Relaxed surfaces of Th5GeSe4 (Immm)

Miller indices refer to the conventional cell with roughly a = 4.3 Å, b = 6.0 Å, c = 20.9 Å. A slab's termination, or an adsorbate's site, needn't be the most stable one. Unless it was free, the lattice is the bulk crystal's, which may come from another functional.

A (010) slab (3 Ge, 12 Se and 15 Th atoms), relaxed in r2SCAN:
30
Lattice="4.2851 0 0 0 20.8685 0 0 0 21.5898" pbc="T T F"
Se 2.143 2.094 7.606
Se 2.143 6.22 7.586
Ge 2.143 10.434 7.632
Se 2.143 14.648 7.586
Se 2.143 18.774 7.606
Th 0 0 8.006
Th 0 4.173 8.034
Th 0 8.397 7.971
Th 0 12.472 7.971
Th 0 16.695 8.034
Ge 0 0 10.795
Th 2.143 2.09 10.795
Se 0 4.176 10.795
Th 2.143 6.228 10.795
Se 0 8.339 10.795
Th 2.143 10.434 10.795
Se 0 12.53 10.795
Th 2.143 14.64 10.795
Se 0 16.693 10.795
Th 2.143 18.778 10.795
Th 0 0 13.583
Th 0 4.173 13.556
Th 0 8.397 13.619
Th 0 12.472 13.619
Th 0 16.695 13.556
Se 2.143 2.094 13.983
Se 2.143 6.22 14.003
Ge 2.143 10.434 13.958
Se 2.143 14.648 14.003
Se 2.143 18.774 13.983

A (010) slab with N added as an adsorbate (6 Ge, 1 N, 24 Se and 30 Th atoms), relaxed in r2SCAN with the first 40 atoms held:
61
Lattice="8.5702 0 0 0 20.8685 0 0 0 21.5898" pbc="T T F"
Se 2.143 6.22 6.336
Se 6.428 6.22 6.336
Se 2.143 14.648 6.336
Se 6.428 14.648 6.336
Se 2.143 2.094 6.356
Se 6.428 2.094 6.356
Ge 2.143 10.434 6.382
Ge 6.428 10.434 6.382
Se 2.143 18.774 6.356
Se 6.428 18.774 6.356
Th 0 8.397 6.721
Th 4.285 8.397 6.721
Th 0 12.472 6.721
Th 4.285 12.472 6.721
Th 0 0 6.756
Th 4.285 0 6.756
Th 0 4.173 6.784
Th 4.285 4.173 6.784
Th 0 16.695 6.784
Th 4.285 16.695 6.784
Ge 0 0 9.545
Ge 4.285 0 9.545
Th 2.143 2.09 9.545
Th 6.428 2.09 9.545
Se 0 4.176 9.545
Se 4.285 4.176 9.545
Th 2.143 6.228 9.545
Th 6.428 6.228 9.545
Se 0 8.339 9.545
Se 4.285 8.339 9.545
Th 2.143 10.434 9.545
Th 6.428 10.434 9.545
Se 0 12.53 9.545
Se 4.285 12.53 9.545
Th 2.143 14.64 9.545
Th 6.428 14.64 9.545
Se 0 16.693 9.545
Se 4.285 16.693 9.545
Th 2.143 18.778 9.545
Th 6.428 18.778 9.545
Th 0.024 0 12.332
Th 4.31 0 12.334
Th 0.03 4.085 12.301
Th 4.315 4.161 12.297
Th 4.326 8.234 12.343
Th 4.326 12.634 12.343
Th 4.315 16.708 12.297
Th 0.03 16.783 12.301
Th 0.04 8.597 12.509
Th 0.04 12.271 12.509
Ge 6.232 10.434 12.562
Se 2.106 6.182 12.744
Se 6.532 6.194 12.732
Ge 2.425 10.434 12.718
Se 2.106 14.686 12.744
Se 6.532 14.674 12.732
Se 2.183 2.072 12.75
Se 6.44 2.072 12.754
Se 2.183 18.796 12.75
Se 6.44 18.797 12.754
N 0.631 10.434 13.537
